Relaxed structures: P-6m2 MoC(11-20) on Pm-3n W(110)

5 cells of MoC(11-20) on 2 of W(110), with [1-100] along [001]; the film is strained by +1.1% and +0.0% in the plane and −0.4% along its normal. The learned potential PET-MAD placed the film on the substrate, for up to three pairs of terminations. DFT then relaxed up to 6 Å on each side of the interface, with the rest of the substrate held and the rest of the film rigid, and the same atoms of each slab alone.

The strained slab of P-6m2 MoC(11-20) alone (40 C and 40 Mo atoms), relaxed in r2SCAN+rVV10:
80
Lattice="5.037 0 0 0 14.2469 0 0 0 23.04" pbc="T T F"
C 3.947 0.728 6.64
Mo 0.357 2.154 6.562
C 3.947 3.578 6.64
Mo 0.357 5.003 6.562
C 3.947 6.427 6.64
Mo 0.357 7.853 6.562
C 3.947 9.276 6.64
Mo 0.357 10.702 6.562
C 3.947 12.126 6.64
Mo 0.357 13.551 6.562
C 1.299 0.729 7.904
Mo 2.966 2.154 7.911
C 1.299 3.578 7.904
Mo 2.966 5.003 7.911
C 1.3 6.427 7.904
Mo 2.966 7.852 7.911
C 1.3 9.277 7.904
Mo 2.966 10.702 7.911
C 1.3 12.126 7.904
Mo 2.966 13.551 7.911
C 3.798 0.728 9.363
Mo 0.439 2.154 9.359
C 3.798 3.578 9.363
Mo 0.439 5.003 9.359
C 3.798 6.427 9.363
Mo 0.439 7.852 9.359
C 3.798 9.277 9.363
Mo 0.439 10.702 9.359
C 3.798 12.126 9.363
Mo 0.439 13.551 9.359
C 1.277 0.729 10.808
Mo 2.951 2.154 10.799
C 1.277 3.578 10.808
Mo 2.951 5.003 10.799
C 1.277 6.428 10.808
Mo 2.951 7.852 10.799
C 1.277 9.277 10.808
Mo 2.951 10.702 10.799
C 1.277 12.126 10.808
Mo 2.951 13.551 10.799
C 3.792 0.727 12.248
C 3.792 3.576 12.248
C 3.792 6.425 12.248
C 3.792 9.275 12.248
C 3.792 12.124 12.248
Mo 0.432 2.155 12.257
Mo 0.432 5.004 12.257
Mo 0.432 7.853 12.257
Mo 0.432 10.703 12.257
Mo 0.432 13.552 12.257
C 1.267 0.725 13.686
Mo 2.952 2.153 13.688
C 1.267 3.574 13.686
Mo 2.952 5.003 13.688
C 1.267 6.424 13.686
Mo 2.952 7.852 13.688
C 1.267 9.273 13.686
Mo 2.952 10.701 13.688
C 1.267 12.122 13.686
Mo 2.952 13.551 13.688
C 3.826 0.722 15.152
Mo 0.45 2.153 15.152
C 3.826 3.572 15.152
Mo 0.45 5.002 15.152
C 3.826 6.421 15.152
Mo 0.45 7.851 15.152
C 3.826 9.271 15.152
Mo 0.45 10.701 15.152
C 3.826 12.12 15.152
Mo 0.45 13.55 15.152
C 1.444 0.721 16.382
C 1.444 3.57 16.382
C 1.444 6.42 16.382
C 1.444 9.269 16.382
C 1.444 12.118 16.382
Mo 2.878 2.154 16.487
Mo 2.878 5.003 16.487
Mo 2.878 7.852 16.487
Mo 2.878 10.702 16.487
Mo 2.878 13.551 16.487

The interface (40 C, 40 Mo and 64 W atoms), relaxed in r2SCAN+rVV10:
144
Lattice="5.037 0 0 0 14.2469 0 0 0 38.4" pbc="T T F"
W 1.268 1.779 6.856
W 3.787 1.777 6.855
W 1.268 8.903 6.856
W 3.787 8.9 6.855
W 2.517 4.515 7.542
W 0.004 6.162 7.544
W 2.517 11.639 7.542
W 0.004 13.286 7.544
W 0 3.604 8.328
W 2.523 7.077 8.326
W 0 10.728 8.328
W 2.523 14.2 8.326
W 0 0.848 9.314
W 2.519 2.713 9.315
W 0 7.971 9.314
W 2.519 9.837 9.315
W 1.259 5.341 10.185
W 3.778 5.343 10.188
W 1.259 12.465 10.185
W 3.778 12.467 10.188
W 2.518 0.884 11.064
W 5.037 2.677 11.064
W 2.518 8.007 11.064
W 5.037 9.8 11.064
W 0 0 11.962
W 2.519 3.562 11.962
W 0 7.124 11.962
W 2.519 10.685 11.962
W 0 4.452 12.852
W 2.519 6.233 12.852
W 0 11.576 12.852
W 2.519 13.357 12.852
W 1.259 1.781 13.743
W 3.778 1.781 13.743
W 1.259 8.904 13.743
W 3.778 8.904 13.743
W 2.519 4.452 14.633
W 0 6.233 14.633
W 2.519 11.576 14.633
W 0 13.357 14.633
W 2.53 0.021 15.517
W 5.009 3.568 15.525
W 2.492 7.142 15.548
W 0.008 10.673 15.533
W 0.008 0.886 16.413
W 5.011 8.009 16.431
W 2.481 2.733 16.482
W 2.531 9.806 16.503
W 1.309 12.463 17.223
W 1.177 5.354 17.292
W 3.67 5.387 17.275
W 3.804 12.462 17.255
W 2.554 0.885 18.13
W 4.939 2.687 18.163
W 0.014 9.795 18.204
W 2.448 7.994 18.262
W 0.073 0.26 19.124
W 4.942 7.289 19.168
W 2.627 10.53 19.481
W 4.715 4.656 19.625
W 0.231 11.949 19.552
W 2.616 13.177 19.834
W 2.266 3.074 19.894
W 2.244 6 20.017
C 3.078 4.47 21.362
C 3.04 1.714 21.49
Mo 4.584 8.776 21.474
C 2.938 10.118 21.496
Mo 4.617 0.146 21.628
Mo 4.703 2.976 21.565
C 3.029 7.273 21.56
Mo 4.682 5.97 21.703
Mo 4.483 11.568 21.772
C 3.027 13.063 21.792
Mo 2.159 3.044 22.913
Mo 2.118 8.745 22.945
Mo 2.11 0.215 22.994
C 0.482 1.61 22.992
C 0.458 4.447 22.981
Mo 2.152 5.912 22.962
C 0.474 7.396 23.008
C 0.435 10.118 22.973
Mo 2.067 11.592 22.98
C 0.445 13.029 23.06
C 2.956 1.634 24.422
Mo 4.649 3.051 24.434
C 2.964 4.472 24.407
C 2.956 7.327 24.437
Mo 4.624 8.749 24.439
C 2.921 10.167 24.422
Mo 4.628 0.206 24.467
Mo 4.64 5.897 24.463
Mo 4.602 11.589 24.495
C 2.924 13.021 24.462
Mo 2.104 0.206 25.886
C 0.436 1.636 25.89
Mo 2.115 3.053 25.87
C 0.437 4.47 25.885
Mo 2.112 5.898 25.878
C 0.433 7.325 25.889
Mo 2.103 8.748 25.877
C 0.422 10.166 25.893
Mo 2.094 11.595 25.889
C 0.42 13.023 25.905
Mo 4.622 0.203 27.34
C 2.945 1.624 27.332
Mo 4.622 3.053 27.34
C 2.945 4.474 27.332
Mo 4.622 5.902 27.34
C 2.945 7.323 27.332
Mo 4.622 8.751 27.34
C 2.945 10.173 27.332
Mo 4.622 11.601 27.34
C 2.945 13.022 27.332
Mo 2.105 0.202 28.771
C 0.42 1.623 28.77
Mo 2.105 3.051 28.771
C 0.42 4.472 28.77
Mo 2.105 5.9 28.771
C 0.42 7.322 28.77
Mo 2.105 8.75 28.771
C 0.42 10.171 28.77
Mo 2.105 11.599 28.771
C 0.42 13.02 28.77
Mo 4.64 0.201 30.235
C 2.979 1.62 30.235
Mo 4.64 3.051 30.235
C 2.979 4.47 30.235
Mo 4.64 5.9 30.235
C 2.979 7.319 30.235
Mo 4.64 8.749 30.235
C 2.979 10.168 30.235
Mo 4.64 11.599 30.235
C 2.979 13.018 30.235
C 0.597 1.619 31.466
C 0.597 4.468 31.466
C 0.597 7.318 31.466
C 0.597 10.167 31.466
C 0.597 13.016 31.466
Mo 2.031 0.202 31.571
Mo 2.031 3.051 31.571
Mo 2.031 5.901 31.571
Mo 2.031 8.75 31.571
Mo 2.031 11.6 31.571
